Relaxed surfaces of Sr2AlSi2NO6 (P-421m)

Miller indices refer to the conventional cell with roughly a = 7.7 Å, c = 5.2 Å. A slab's termination, or an adsorbate's site, needn't be the most stable one. Unless it was free, the lattice is the bulk crystal's, which may come from another functional.

A (201) slab (8 Al, 8 N, 48 O, 16 Si and 16 Sr atoms), relaxed in r2SCAN with the first 40 atoms held:
96
Lattice="7.8298 0 0 0 13.0539 0 0 0 28.3418" pbc="T T F"
Si 6.739 6.842 11.866
Sr 5.149 9.652 11.985
O 0.72 1.013 12.082
Sr 6.596 3.235 12.066
N 3.915 11.868 12.103
O 5.088 1.298 12.499
Al 3.915 6.009 12.605
O 5.251 7.171 12.576
O 1.336 11.375 12.634
Al 0 12.536 12.605
O 1.173 4.194 12.71
Sr 2.681 2.257 13.143
O 4.634 4.479 13.127
N 0 6.678 13.106
Sr 1.234 8.893 13.225
Si 2.824 11.703 13.344
Si 1.091 5.534 13.612
O 2.579 6.307 13.727
O 6.657 9.78 13.965
O 3.195 10.26 14.121
O 7.11 12.464 14.221
O 2.742 12.945 14.377
O 6.494 3.363 14.615
Si 5.006 4.137 14.73
Si 6.739 11.021 14.998
Sr 5.149 0.777 15.117
N 3.915 2.992 15.236
O 0.72 5.192 15.215
Sr 6.596 7.413 15.199
O 5.088 5.477 15.632
Al 0 3.661 15.737
Al 3.915 10.188 15.737
O 5.251 11.349 15.708
O 1.336 2.5 15.766
O 1.173 8.373 15.842
N 0 10.857 16.238
Sr 2.681 6.436 16.275
O 4.634 8.657 16.259
Sr 1.234 0.018 16.357
Si 2.824 2.828 16.476
O 6.39 1.36 7.894
O 7.142 4.129 8.075
O 6.55 8.078 8.374
Si 6.732 2.685 8.691
Sr 5.416 5.548 8.8
Si 5.148 8.728 8.802
N 3.942 7.658 8.917
Sr 6.884 12.189 8.89
O 0.521 10.162 9.246
O 5.053 10.241 9.235
O 5.171 3.136 9.49
Al 0.075 8.545 9.496
O 1.248 0.014 9.645
O 1.316 7.268 9.568
Al 4.131 1.848 9.865
O 4.699 0.254 10.035
N 7.769 2.482 10.02
Sr 1.067 4.745 9.98
Sr 2.565 11.091 9.966
Si 2.826 7.509 10.185
Si 1.066 1.365 10.468
O 2.569 2.192 10.506
O 6.669 5.581 10.856
O 3.209 6.058 10.948
O 7.031 8.268 11.06
O 2.837 8.743 11.239
O 6.513 12.202 11.496
Si 5.046 12.96 11.631
Si 1.131 9.764 16.711
O 2.598 10.523 16.846
O 6.752 0.927 17.103
O 3.116 1.402 17.282
O 7.124 3.613 17.394
O 2.754 4.09 17.486
O 6.484 7.478 17.836
Si 4.98 8.306 17.874
Si 6.741 2.161 18.157
N 3.854 7.188 18.321
O 0.784 9.417 18.306
Sr 4.982 4.926 18.362
Sr 6.48 11.633 18.375
Al 0.216 7.822 18.477
O 5.163 9.657 18.697
Al 3.99 1.126 18.846
O 5.231 2.403 18.774
O 1.256 6.535 18.851
O 1.138 12.484 19.107
O 4.436 12.562 19.096
N 0.027 2.013 19.425
Si 1.233 0.943 19.54
Sr 1.501 4.123 19.541
Sr 2.969 10.535 19.452
Si 2.817 6.985 19.651
O 2.635 1.592 19.968
O 3.227 5.542 20.267
O 2.475 8.311 20.448

A (001) slab (4 Al, 4 N, 24 O, 8 Si and 8 Sr atoms), relaxed in r2SCAN:
48
Lattice="7.8298 0 0 0 7.8298 0 0 0 25.7087" pbc="T T F"
Sr 2.719 1.196 8.113
Sr 5.111 6.633 8.113
O 5.015 1.1 8.831
O 2.815 6.729 8.831
O 0.791 1.308 9.396
O 2.607 3.124 9.396
N 0 3.915 9.355
O 5.223 4.706 9.396
O 7.039 6.521 9.396
Si 1.047 2.868 10.024
Si 6.783 4.962 10.024
Al 0 0 10.265
Al 3.915 3.915 10.265
Si 5.02 1.105 10.466
Si 2.81 6.725 10.466
N 3.915 0 11.049
O 6.495 0.742 11.151
O 4.656 2.581 11.151
O 3.173 5.249 11.151
O 1.334 7.088 11.151
O 1.152 2.763 11.651
O 6.678 5.066 11.651
Sr 6.602 2.687 12.786
Sr 1.228 5.143 12.786
Sr 2.687 1.228 12.923
Sr 5.143 6.602 12.923
O 5.066 1.152 14.058
O 2.763 6.678 14.058
O 0.742 1.334 14.558
O 2.581 3.173 14.558
O 5.249 4.656 14.558
O 7.088 6.495 14.558
N 0 3.915 14.66
Si 1.105 2.81 15.242
Si 6.725 5.02 15.242
Al 0 0 15.444
Al 3.915 3.915 15.444
Si 4.962 1.047 15.684
Si 2.868 6.783 15.684
O 6.521 0.791 16.312
O 4.706 2.607 16.312
O 3.124 5.223 16.312
O 1.308 7.039 16.312
N 3.915 0 16.354
O 1.1 2.815 16.878
O 6.729 5.015 16.878
Sr 6.633 2.719 17.596
Sr 1.196 5.111 17.596

A (101) slab (6 Al, 6 N, 36 O, 12 Si and 12 Sr atoms), relaxed in r2SCAN with the first 34 atoms held:
72
Lattice="7.8298 0 0 0 9.4117 0 0 0 29.8758" pbc="T T F"
O 6.657 2.744 12.045
Si 2.824 4.764 12.099
O 5.088 7.543 12.184
Sr 6.596 0.102 12.421
O 3.195 3.145 12.352
Sr 2.681 8.233 13.11
O 7.11 5.19 13.179
O 1.173 0.792 13.347
Si 6.739 3.571 13.432
O 2.742 5.591 13.486
O 4.634 0.922 13.835
Al 3.915 2.539 13.852
O 5.251 3.644 14.211
N 0 3.003 14.547
Sr 5.149 6.181 14.48
Si 1.091 1.755 14.643
O 6.494 8.787 14.866
O 2.579 2.446 15.009
Si 5.006 0.066 15.233
N 3.915 8.23 15.329
Sr 1.234 5.052 15.396
O 1.336 7.589 15.665
O 0.72 0.9 16.041
Al 0 8.694 16.024
O 6.657 5.642 16.389
Si 2.824 7.662 16.444
O 5.088 1.029 16.529
O 3.195 6.043 16.697
Sr 6.596 3 16.765
Sr 2.681 1.72 17.455
O 7.11 8.088 17.524
O 1.173 3.69 17.691
Si 6.739 6.469 17.777
O 2.742 8.489 17.831
O 6.351 0.011 7.77
Sr 6.898 7.222 8.179
O 1.207 7.296 9.043
Si 6.691 0.844 9.084
O 7.122 2.397 9.066
O 4.802 7.448 9.537
Al 4.111 8.949 9.925
O 5.134 0.898 9.967
N 7.71 0.036 10.181
Sr 5.282 3.383 10.24
Si 1.065 8.276 10.276
O 6.54 5.852 10.512
O 2.54 9.087 10.602
Si 5.047 6.51 10.907
Sr 1.07 2.204 10.992
N 3.945 5.307 11.008
O 1.32 4.639 11.403
Al 0.051 5.804 11.681
O 0.748 7.442 11.718
O 4.663 3.791 18.158
Al 3.966 5.428 18.195
O 5.235 6.594 18.473
N 0.03 5.926 18.868
Sr 4.985 9.029 18.884
Si 1.132 4.723 18.969
O 6.455 2.146 19.274
O 2.625 5.381 19.364
Si 4.98 2.957 19.6
Sr 1.367 7.85 19.635
N 3.795 1.785 19.695
O 1.219 0.923 19.908
Al 0.196 2.284 19.951
O 0.888 3.785 20.339
Si 2.776 0.978 20.792
O 5.122 3.937 20.833
O 3.207 8.836 20.81
Sr 2.983 4.011 21.697
O 2.436 1.811 22.106

A (102) slab (10 Al, 10 N, 60 O, 20 Si and 20 Sr atoms), relaxed in r2SCAN with the first 68 atoms held:
120
Lattice="7.8298 0 0 0 16.5075 0 0 0 30.5914" pbc="T T F"
O 5.088 12.285 11.908
Si 6.739 8.124 12.066
Al 3.915 7.018 12.199
O 7.11 9.753 12.248
O 6.494 3.699 12.345
N 3.915 3.04 12.645
O 2.742 10.059 12.65
Sr 6.596 14.123 12.654
O 1.336 2.333 12.801
Si 1.091 6.054 12.756
O 5.251 7.989 12.836
Si 5.006 4.269 12.881
O 6.657 0.264 12.987
N 0 7.283 12.992
Sr 2.681 12.707 12.983
O 2.579 6.624 13.292
O 3.195 0.57 13.389
Al 0 3.305 13.438
Si 2.824 2.199 13.571
O 1.173 14.546 13.729
Sr 5.149 10.366 13.763
O 0.72 4.86 13.88
O 4.634 14.542 14.234
O 5.088 4.857 14.385
Sr 1.234 9.036 14.351
Si 6.739 0.696 14.543
O 7.11 2.325 14.725
Al 3.915 16.098 14.676
O 6.494 12.779 14.822
O 2.742 2.631 15.127
Sr 6.596 6.696 15.131
N 3.915 12.12 15.122
Si 1.091 15.134 15.233
O 5.251 0.562 15.314
O 1.336 11.413 15.278
Si 5.006 13.349 15.358
Sr 2.681 5.279 15.46
O 6.657 9.344 15.464
N 0 16.363 15.469
O 2.579 15.704 15.769
O 3.195 9.65 15.866
Al 0 12.384 15.915
Si 2.824 11.279 16.048
Sr 5.149 2.939 16.241
O 1.173 7.118 16.206
O 0.72 13.94 16.357
O 4.634 7.115 16.711
Sr 1.234 1.609 16.828
O 5.088 13.937 16.862
Si 6.739 9.776 17.02
Al 3.915 8.671 17.154
O 7.11 11.405 17.203
O 6.494 5.351 17.3
N 3.915 4.692 17.599
O 2.742 11.711 17.604
Sr 6.596 15.776 17.609
Si 1.091 7.706 17.711
O 1.336 3.986 17.755
Si 5.006 5.921 17.835
O 5.251 9.642 17.791
O 6.657 1.916 17.941
N 0 8.935 17.946
Sr 2.681 14.359 17.937
O 2.579 8.276 18.246
O 3.195 2.222 18.343
Al 0 4.957 18.392
Si 2.824 3.851 18.525
O 1.173 16.198 18.684
Sr 6.888 13.024 8.046
O 6.356 15.287 8.163
O 1.24 12.918 8.836
O 4.774 12.835 9.328
Sr 1.195 7.528 9.727
Si 6.68 15.733 9.655
O 6.656 11.247 9.885
O 7.041 0.757 10.046
N 4.094 10.31 10.202
Al 4.145 14.139 10.201
Si 1.09 13.526 10.287
O 1.381 9.745 10.391
Si 5.108 11.555 10.389
Sr 6.687 5.189 10.474
O 6.755 7.581 10.527
N 7.744 14.701 10.491
O 5.152 15.477 10.547
O 2.556 14.212 10.844
O 3.104 7.947 10.968
Al 0.088 10.773 10.993
Si 2.918 9.633 11.086
O 1.088 5.548 11.207
Sr 5.185 1.274 11.476
O 0.778 12.348 11.468
O 4.745 5.505 11.78
Sr 1.065 0.021 11.852
Sr 4.98 11.954 18.739
O 0.83 6.47 18.811
Sr 1.27 10.701 19.116
O 4.693 16.134 19.124
O 5.003 6.427 19.384
Si 6.833 2.342 19.506
Al 4.003 1.202 19.598
O 7.019 4.028 19.623
O 6.471 14.271 19.747
O 1.237 13.006 20.044
O 2.84 4.394 20.064
Sr 2.772 6.786 20.117
N 3.829 13.782 20.101
Si 1.193 0.42 20.202
O 5.296 2.23 20.2
Si 5.005 14.957 20.304
N 0.179 1.665 20.389
Al 0.23 14.344 20.391
O 3.126 11.218 20.546
O 2.741 0.729 20.706
Sr 5.11 4.447 20.864
Si 2.765 12.75 20.936
O 0.859 15.647 21.263
O 5.155 15.564 21.755
O 2.441 13.195 22.428
Sr 2.973 15.459 22.545
